Relaxed surfaces of BiVO4 (Pbcn)

Miller indices refer to the conventional cell with roughly a = 5.1 Å, b = 12.0 Å, c = 5.3 Å. A slab's termination, or an adsorbate's site, needn't be the most stable one. Unless it was free, the lattice is the bulk crystal's, which may come from another functional.

A (010) slab (8 Bi, 32 O and 8 V atoms), relaxed in r2SCAN+rVV10 with the first 28 atoms held:
48
Lattice="5.0078 0 0 0 5.2637 0 0 0 37.0431" pbc="T T F"
O 1.767 2.854 11.883
O 3.241 5.041 11.883
O 0.737 0.223 13.24
O 4.271 2.409 13.24
Bi 2.504 3.948 14.146
V 0 1.316 14.279
O 3.73 0.438 15.136
O 1.278 2.194 15.136
O 3.73 3.07 15.946
O 1.278 4.826 15.946
V 0 3.948 16.804
Bi 2.504 1.316 16.937
O 0.737 2.854 17.843
O 4.271 5.041 17.843
O 1.767 0.223 19.2
O 3.241 2.409 19.2
Bi 0 3.948 20.106
V 2.504 1.316 20.239
O 3.782 0.438 21.097
O 1.226 2.194 21.097
O 3.782 3.07 21.907
O 1.226 4.826 21.907
V 2.504 3.948 22.764
Bi 0 1.316 22.897
O 1.767 2.854 23.803
O 3.241 5.041 23.803
O 0.737 0.223 25.16
O 4.271 2.409 25.16
O 1.745 0.194 7.301
O 3.262 2.438 7.301
V 2.504 1.316 8.248
Bi 0 3.948 8.274
O 3.787 0.422 9.162
O 1.221 2.21 9.162
O 3.811 3.088 10.006
O 1.196 4.807 10.006
V 2.504 3.948 10.851
Bi 0 1.316 10.953
Bi 2.504 3.948 26.09
V 0 1.316 26.192
O 3.7 0.456 27.037
O 1.308 2.175 27.037
O 3.725 3.054 27.881
O 1.283 4.842 27.881
Bi 2.504 1.316 28.769
V 0 3.948 28.795
O 0.759 2.826 29.742
O 4.249 5.07 29.742
